Relaxed structures: In0.1875Ga0.8125P/In0.375Ga0.625As0.5625P0.4375 on GaAs(110)

Each layer is strained to the substrate's lattice, and an alloy is one quasirandom cell.

A superlattice of the two layers (As18Ga46In18P46), relaxed in r2SCAN:
128
Lattice="7.9917 0 0 0 11.302 0 0 0 31.7608" pbc="T T T"
P 1.99 4.058 0.942
P 5.999 4.065 0.929
In 3.995 5.607 0.92
In 7.99 11.283 0.92
In -0.001 5.621 0.958
P 2.093 9.828 0.959
P 5.902 9.831 0.958
Ga 4.001 11.25 0.999
P 3.994 1.406 2.906
Ga 2.009 2.792 2.933
Ga 5.982 2.786 2.92
Ga 2.011 8.489 2.924
Ga 5.98 8.482 2.917
P 0.001 1.48 2.961
P 3.993 7.127 2.953
P 0.001 7.154 2.971
Ga 7.99 0 4.794
P 2.009 4.278 4.807
P 5.981 4.276 4.8
Ga -0.001 5.663 4.815
Ga 3.995 5.651 4.796
P 1.997 9.949 4.803
P 5.993 9.946 4.796
Ga 3.996 11.292 4.811
P 7.99 1.48 6.625
P 3.995 7.14 6.626
P 3.996 1.397 6.723
Ga 2.011 2.787 6.679
Ga 5.979 2.788 6.68
P 7.99 7.166 6.654
Ga 2.014 8.497 6.685
Ga 5.976 8.497 6.682
P 1.998 4.078 8.652
P 5.992 4.077 8.661
In 3.995 5.633 8.66
In 7.99 5.631 8.667
P 2.091 9.824 8.663
P 5.899 9.823 8.661
Ga 3.996 11.281 8.668
In 7.99 11.28 8.663
P 3.995 1.399 10.61
Ga 2.012 2.785 10.624
Ga 5.979 2.785 10.639
Ga 2.014 8.505 10.646
Ga 5.976 8.503 10.643
P 0 1.483 10.698
P 3.995 7.144 10.695
P 7.991 7.169 10.682
Ga 3.998 0.01 12.537
Ga 7.987 0.016 12.54
P 2.011 4.272 12.488
P 5.979 4.271 12.512
Ga 3.996 5.639 12.515
Ga 7.991 5.645 12.51
P 1.997 9.969 12.526
P 5.993 9.969 12.519
P 3.999 7.142 14.328
P 7.987 7.16 14.329
P 7.985 1.502 14.376
Ga 2.01 2.794 14.361
Ga 5.98 2.822 14.416
Ga 2.008 8.463 14.361
Ga 5.983 8.466 14.354
P 4.001 1.423 14.456
In 7.987 0.005 16.412
As 1.986 4.171 16.365
P 6 4.17 16.366
In 4.036 5.731 16.42
In 7.946 5.765 16.426
As 2.081 9.767 16.434
As 5.91 9.763 16.437
Ga 4.001 11.264 16.37
As 4.031 1.17 18.49
In 2.043 2.788 18.549
In 5.946 2.891 18.544
P 7.971 7.225 18.508
As 7.958 1.304 18.646
As 4.019 7.11 18.649
Ga 1.985 8.497 18.551
Ga 6.009 8.554 18.597
In 7.953 5.745 20.57
As 1.982 9.891 20.585
P 6.01 9.882 20.594
Ga 4.05 11.21 20.577
Ga 7.936 11.27 20.65
As 2.095 4.277 20.661
P 5.902 4.275 20.67
Ga 4.047 5.706 20.657
P 7.964 1.474 22.477
Ga 1.977 2.743 22.546
P 4.021 7.16 22.491
Ga 5.977 8.502 22.525
As 4.017 1.359 22.574
Ga 6.006 2.833 22.557
P 7.981 7.255 22.577
Ga 2.029 8.453 22.557
In 7.985 0.008 24.55
As 1.979 4.149 24.534
P 6.009 4.158 24.519
In 4.037 5.706 24.558
In 7.946 5.754 24.598
As 2.079 9.771 24.614
As 5.915 9.767 24.619
Ga 4.006 11.231 24.588
As 4.027 1.183 26.674
In 2.038 2.802 26.744
In 5.952 2.894 26.71
P 7.974 7.205 26.681
Ga 1.981 8.478 26.714
As 7.961 1.302 26.79
As 4.017 7.09 26.79
Ga 6.014 8.529 26.76
As 1.981 9.868 28.745
Ga 4.047 11.188 28.733
P 5.904 4.282 28.839
Ga 4.046 5.718 28.82
In 7.953 5.765 28.761
P 6.01 9.858 28.758
Ga 7.939 11.253 28.786
As 2.091 4.287 28.867
P 7.97 1.454 30.608
As 4.01 1.335 30.716
Ga 1.978 2.737 30.744
Ga 6.003 2.798 30.698
P 4.016 7.155 30.673
Ga 5.969 8.527 30.734
P 7.983 7.26 30.789
Ga 2.035 8.482 30.76
